Relaxed surfaces of FeMn2N3 (I4/mmm)

Miller indices refer to the conventional cell with roughly a = 3.0 Å, c = 12.5 Å. A slab's termination, or an adsorbate's site, needn't be the most stable one. Unless it was free, the lattice is the bulk crystal's, which may come from another functional.

A (103) slab (10 Fe, 20 Mn and 30 N atoms), relaxed in r2SCAN with the first 24 atoms held:
60
Lattice="2.9954 0 0 0 15.2016 0 0 0 25.1687" pbc="T T F"
N 1.498 0.628 10.763
N 0 3.174 10.772
N 1.498 5.72 10.781
N 0 8.229 10.763
N 1.498 10.775 10.772
N 0 13.32 10.781
Fe 1.498 2.289 11.98
Mn 0 4.811 11.972
Mn 1.498 7.367 11.988
Fe 0 9.89 11.98
Mn 1.498 12.412 11.972
Mn 0 14.968 11.988
N 0 1.403 13.188
N 1.498 3.949 13.197
N 0 6.459 13.179
N 1.498 9.004 13.188
N 0 11.55 13.197
N 1.498 14.059 13.179
Fe 1.498 0.518 14.396
Mn 0 3.041 14.388
Mn 1.498 5.596 14.404
Fe 0 8.119 14.396
Mn 1.498 10.642 14.388
Mn 0 13.197 14.404
N 0 5.031 6.541
N 1.498 12.631 6.541
Mn 1.498 0.753 7.272
Fe 1.498 5.698 7.348
Mn 0 8.354 7.272
Fe 0 13.299 7.348
Mn 0 3.411 7.39
Mn 1.498 11.012 7.39
N 1.498 2.475 8.298
N 1.498 7.359 8.289
N 0 10.076 8.298
N 0 14.96 8.289
Mn 0 1.517 9.601
Mn 0 6.575 9.605
Mn 1.498 9.117 9.601
Mn 1.498 14.176 9.605
Fe 1.498 4.056 9.672
Fe 0 11.657 9.672
N 0 4.773 15.312
N 1.498 12.373 15.312
N 1.498 2.269 15.377
N 1.498 7.251 15.446
N 0 9.869 15.377
N 0 14.852 15.446
Mn 1.498 2.26 17.209
Fe 0 4.799 17.234
Mn 1.498 7.303 17.214
Mn 0 9.86 17.209
Fe 1.498 12.4 17.234
Mn 0 14.903 17.214
N 0 1.451 17.749
N 1.498 9.052 17.749
N 1.498 3.825 17.821
N 0 6.589 17.81
N 0 11.426 17.821
N 1.498 14.189 17.81
